Relaxed crystal structures

VSb2O4 (P42/mbc), relaxed in r2SCAN:
{"group": "P4_2/mbc", "cell": {"a": 8.426, "c": 5.792}, "sites": [["V", "4d", 0, 0.5, 0.25], ["Sb", "8h", 0.1566, 0.156, 0], ["O", "8g", 0.3254, 0.8254, 0.25], ["O", "8h", 0.1092, 0.6296, 0]]}

Pb2TcO4 (P42/mbc), relaxed in r2SCAN:
{"group": "P4_2/mbc", "cell": {"a": 8.76, "c": 6.116}, "sites": [["Tc", "4d", 0, 0.5, 0.25], ["Pb", "8h", 0.1424, 0.1586, 0], ["O", "8g", 0.3377, 0.8377, 0.25], ["O", "8h", 0.0981, 0.619, 0]]}

Pb2ReO4 (Pbam), relaxed in r2SCAN:
{"group": "Pbam", "cell": {"a": 8.663, "b": 9.183, "c": 5.683}, "sites": [["Pb", "4g", 0.1405, 0.3354, 0], ["Pb", "4h", 0.1453, 0.6427, 0.5], ["Re", "4e", 0, 0, 0.2817], ["O", "4g", 0.1009, 0.8931, 0], ["O", "4h", 0.143, 0.891, 0.5], ["O", "8i", 0.1606, 0.1561, 0.2565]]}

Pb2RuO4 (P42/mbc), relaxed in r2SCAN:
{"group": "P4_2/mbc", "cell": {"a": 8.567, "c": 6.316}, "sites": [["Ru", "4d", 0, 0.5, 0.25], ["Pb", "8h", 0.1439, 0.1577, 0], ["O", "8g", 0.3378, 0.8378, 0.25], ["O", "8h", 0.0952, 0.6156, 0]]}

Pb2OsO4 (P42/mbc), relaxed in r2SCAN:
{"group": "P4_2/mbc", "cell": {"a": 8.529, "c": 6.484}, "sites": [["Os", "4d", 0, 0.5, 0.25], ["Pb", "8h", 0.1451, 0.1576, 0], ["O", "8g", 0.3363, 0.8363, 0.25], ["O", "8h", 0.0931, 0.6119, 0]]}

K2Co2O3 (C2/m), relaxed in r2SCAN:
{"group": "C2/m", "cell": {"a": 8.636, "b": 8.203, "c": 3.406, "beta": 95.17}, "sites": [["K", "4g", 0, 0.2596, 0], ["Co", "4i", 0.2139, 0, 0.5045], ["O", "2c", 0, 0, 0.5], ["O", "4i", 0.2879, 0, 0.0327]]}

K2Zn2O3 (P42/mbc), no spin, relaxed in r2SCAN:
{"group": "P4_2/mbc", "cell": {"a": 10.165, "c": 6.695}, "sites": [["K", "8h", 0.1172, 0.3305, 0], ["Zn", "8g", 0.133, 0.633, 0.25], ["O", "4d", 0, 0.5, 0.25], ["O", "8h", 0.1601, 0.7113, 0]]}

Sn2VO4 (P42/mbc), relaxed in r2SCAN:
{"group": "P4_2/mbc", "cell": {"a": 8.411, "c": 5.882}, "sites": [["V", "4d", 0, 0.5, 0.25], ["Sn", "8h", 0.1486, 0.1618, 0], ["O", "8g", 0.3403, 0.8403, 0.25], ["O", "8h", 0.0996, 0.6235, 0]]}

CrSb2O4 (P42/mbc), relaxed in r2SCAN:
{"group": "P4_2/mbc", "cell": {"a": 8.253, "c": 5.774}, "sites": [["Cr", "4d", 0, 0.5, 0.25], ["Sb", "8h", 0.1471, 0.1508, 0], ["O", "8g", 0.3295, 0.8295, 0.25], ["O", "8h", 0.1085, 0.6249, 0]]}

Pb2IrO4 (P42/mbc), relaxed in r2SCAN:
{"group": "P4_2/mbc", "cell": {"a": 8.543, "c": 6.367}, "sites": [["Ir", "4d", 0, 0.5, 0.25], ["Pb", "8h", 0.1416, 0.1579, 0], ["O", "8g", 0.3344, 0.8344, 0.25], ["O", "8h", 0.0958, 0.6102, 0]]}

MnAs2O4 (P42/mbc), relaxed in r2SCAN:
{"group": "P4_2/mbc", "cell": {"a": 8.618, "c": 5.674}, "sites": [["Mn", "4d", 0, 0.5, 0.25], ["As", "8h", 0.1902, 0.1747, 0], ["O", "8g", 0.3154, 0.8154, 0.25], ["O", "8h", 0.1117, 0.6415, 0]]}

MnAs2O4 (P42/mbc), relaxed in HSEsol:
{"group": "P4_2/mbc", "cell": {"a": 8.557, "c": 5.625}, "sites": [["Mn", "4d", 0, 0.5, 0.25], ["As", "8h", 0.1908, 0.1751, 0], ["O", "8g", 0.3145, 0.8145, 0.25], ["O", "8h", 0.1109, 0.643, 0]]}

VAs2O4 (P42/mbc), relaxed in r2SCAN:
{"group": "P4_2/mbc", "cell": {"a": 8.452, "c": 5.583}, "sites": [["V", "4d", 0, 0.5, 0.25], ["As", "8h", 0.1815, 0.1745, 0], ["O", "8g", 0.3208, 0.8208, 0.25], ["O", "8h", 0.1168, 0.64, 0]]}

VAs2O4 (P42/mbc), relaxed in r2SCAN+U:
{"group": "P4_2/mbc", "cell": {"a": 8.477, "c": 5.619}, "sites": [["V", "4d", 0, 0.5, 0.25], ["As", "8h", 0.183, 0.1751, 0], ["O", "8g", 0.3199, 0.8199, 0.25], ["O", "8h", 0.1164, 0.6407, 0]]}
